Relaxed structures: In0.375Ga0.625As/Al0.375Ga0.625As on In0.125Al0.875As(001)

Each layer is strained to the substrate's lattice, and an alloy is one quasirandom cell.

Bulk Al0.375Ga0.625As, strained in its (001) plane (Al0.375Ga0.625As), relaxed in r2SCAN+rVV10:
{"group": "Pm", "cell": {"a": 8.086, "b": 8.086, "c": 11.201, "beta": 90.0}, "sites": [["Al", "1a", 0.0001, 0, 0.5626], ["Al", "1a", 0.4998, 0, 0.5623], ["Al", "1a", 0.9995, 0, 0.0624], ["Al", "1b", 0.0003, 0.5, 0.5629], ["Al", "2c", 0.25, 0.2502, 0.3127], ["As", "1a", 0.2499, 0, 0.4375], ["As", "1a", 0.2499, 0, 0.9377], ["As", "1a", 0.75, 0, 0.9374], ["As", "1a", 0.75, 0, 0.4377], ["As", "1b", 0.25, 0.5, 0.4375], ["As", "1b", 0.2501, 0.5, 0.9377], ["As", "1b", 0.75, 0.5, 0.9375], ["As", "1b", 0.7502, 0.5, 0.4378], ["As", "2c", 0.0002, 0.25, 0.1874], ["As", "2c", 0.4998, 0.25, 0.1874], ["As", "2c", 0.5002, 0.2499, 0.6873], ["As", "2c", 0.9998, 0.25, 0.6874], ["Ga", "1a", 0.5004, 0, 0.0622], ["Ga", "1b", 0.5001, 0.5, 0.5627], ["Ga", "1b", 0.5004, 0.5, 0.0624], ["Ga", "1b", 0.9997, 0.5, 0.0624], ["Ga", "2c", 0.2502, 0.2501, 0.8126], ["Ga", "2c", 0.7498, 0.2502, 0.3122], ["Ga", "2c", 0.7498, 0.2501, 0.8127]]}

A superlattice of the two layers (9 Al, 48 As, 30 Ga and 9 In atoms), relaxed in r2SCAN:
96
Lattice="8.0865 0 0 0 8.0865 0 0 0 34.5341" pbc="T T T"
Ga 0 4.092 0.692
Ga 4.043 4.08 0.696
Ga 4.043 8.039 0.711
In 0 8.059 0.759
As 2.024 4.135 2.094
As 6.063 4.135 2.094
As 2.142 7.989 2.226
As 5.945 7.989 2.226
In 2.066 2.06 3.666
In 6.02 2.06 3.666
Ga 2.06 6.018 3.659
Ga 6.026 6.018 3.659
As 0 6.054 5.011
As 4.043 5.954 5.138
As 0 2.01 5.197
As 4.043 2.129 5.327
In 0 4.082 6.723
Ga 4.043 4.087 6.737
In 0 8.028 6.728
In 4.043 8.04 6.73
As 2.123 4.064 8.241
As 5.963 4.064 8.241
As 2.023 8.079 8.358
As 6.064 8.079 8.358
Ga 2.058 2.063 9.691
Ga 6.028 2.063 9.691
Ga 2.058 6.035 9.688
Ga 6.029 6.035 9.688
As 0 2.142 11.048
As 0 5.962 11.004
As 4.043 6.061 11.126
As 4.043 2.025 11.17
Ga 0 4.084 12.538
In 0 8.069 12.512
Ga 4.043 4.074 12.556
Ga 4.043 8.054 12.558
As 2.018 4.13 13.949
As 6.069 4.13 13.949
As 2.105 7.999 14.029
As 5.982 7.999 14.029
In 2.036 2.044 15.502
In 6.05 2.044 15.502
Ga 2.036 6.043 15.483
Ga 6.051 6.043 15.483
As 4.043 6.043 16.927
As 0 6.064 16.897
As 0 2.022 17.096
As 4.043 2.036 17.125
Ga 0 4.091 18.392
Ga 4.043 4.091 18.427
Al 0 8.04 18.385
Ga 4.043 8.037 18.399
As 2.014 4.068 19.811
As 6.073 4.068 19.811
As 2.017 8.056 19.797
As 6.07 8.056 19.797
Al 2.02 2.017 21.179
Al 6.066 2.017 21.179
Ga 2.02 6.064 21.229
Ga 6.067 6.064 21.229
As 0 2.018 22.586
As 4.043 2.019 22.582
As 0 6.066 22.63
As 4.043 6.067 22.624
Al 0 0.008 24.005
Al 4.043 0.01 24.008
Al 0 4.033 24
Ga 4.043 4.037 24.005
As 2.02 0.001 25.399
As 6.067 0.001 25.399
As 2.02 4.039 25.403
As 6.067 4.039 25.403
Ga 2.021 2.019 26.805
Ga 6.065 2.019 26.805
Ga 2.021 6.064 26.805
Ga 6.065 6.064 26.805
As 0 2.016 28.206
As 4.043 2.013 28.196
As 0 6.066 28.213
As 4.043 6.072 28.202
Al 0 0.001 29.613
Ga 4.043 0.003 29.612
Ga 0 4.037 29.602
Ga 4.043 4.039 29.576
As 2.02 0.014 31.016
As 6.066 0.014 31.016
As 2.04 4.024 30.987
As 6.047 4.024 30.987
Al 2.039 2.033 32.433
Al 6.048 2.033 32.433
Ga 2.037 6.048 32.367
Ga 6.049 6.048 32.367
As 0 5.997 33.718
As 0 2.108 33.795
As 4.043 6.062 33.785
As 4.043 2.015 33.869
